Trigonal Ta2ZnGa3 from first principles

This crystal was built from Zr2ZnGa3 (R-3m; itself a constructed crystal) by replacing Zr by Ta.

Our DFT code relaxed the cell in r2SCAN, with our DFT code's soft PAW datasets, plane waves to 500 eV, Gaussian smearing of 0.1 eV. A copy was also relaxed with PBEsol (our DFT code).

Computing times, on virtual CPUs of a shared AMD EPYC server
Method | k-points | One run
r2SCAN (our DFT code) | 10×10×10 | 70 s on 1 CPU
PBEsol (our DFT code) | 10×10×10 | 37 s on 1 CPU
r2SCAN+SOC (our DFT code) | 10×10×10 | 76 s on 2 CPUs
HSE06 (our DFT code) | 8×8×8 | 58 s on 6 CPUs
HSE12s+SOC (our DFT code) | 8×8×8 | 2.8 min on 16 CPUs
One run is the wall time to compute the 6-atom cell from scratch, at fixed geometry with those k-points, plus any analysis of its bands, orbitals and charges, which differs between methods.

The plasma energy is the unscreened one, from the bands' slopes on the Fermi surface, which was sampled on a fine grid of its own, and not on the k-mesh. It is not the plasmon's energy, which is shifted by transitions between bands. Among metals that have been measured, Drude fits to optical data mostly come within 10% of such values for simple and noble metals. They are up to about 40% lower for transition metals and their compounds, and lower still for strongly correlated ones. The mean over directions is a root mean square. Spin-orbit coupling can matter with Ta: in tests on metals with 5d elements, it lowered the plasma energy by 5% typically and 17% at most. The resistivity is only the part that phonons cause in a perfect, ordered crystal, by the Boltzmann equation with harmonic phonons and no thermal expansion. In tests, half of 74 compounds measured 1.1 to 2 times r2SCAN's value, or 1.2 to 2.1 times PBEsol's, in part from their defects. A quarter measured more, carbides often several times as much, and a few about a third less than was computed. Spin-orbit coupling is left out, and can matter with Ta: in tests with Ta, W, Re, Ir and Pt, leaving it out put the resistivity 4 to 36% low. The mean over directions is the inverse of the mean conductivity, and is near a polycrystal's value.

Property | r2SCAN | PBEsol
Formation energy (eV/atom) | −0.153 | −0.149
Volume per atom (Å³) | 15.00 | 14.84
Resistivity from phonons at 300 K (mean over directions), in μΩ cm | 15.9 | 16.9
Drude plasma energy (mean over directions), in eV | 4.36 | 4.24

It has no band gap in r2SCAN, and the states at the Fermi level are mainly Ta d. It has none in HSE06 or HSE12s+SOC either. VdW-DF2 in the program VASP disagrees on the formation energy, giving 0.188 eV/atom.

At 0 K, r2SCAN finds no imaginary vibration in a supercell of 48 atoms.

data_Ta2ZnGa3
_symmetry_space_group_name_H-M 'R-3m'
_symmetry_Int_Tables_number 166
_cell_length_a 5.08
_cell_length_b 5.08
_cell_length_c 12.08
_cell_angle_alpha 90
_cell_angle_beta 90
_cell_angle_gamma 120
loop_
_atom_site_label
_atom_site_fract_x
_atom_site_fract_y
_atom_site_fract_z
Zn1 0 0 0
Ga1 0 0.5 0.5
Ta1 0 0 0.3754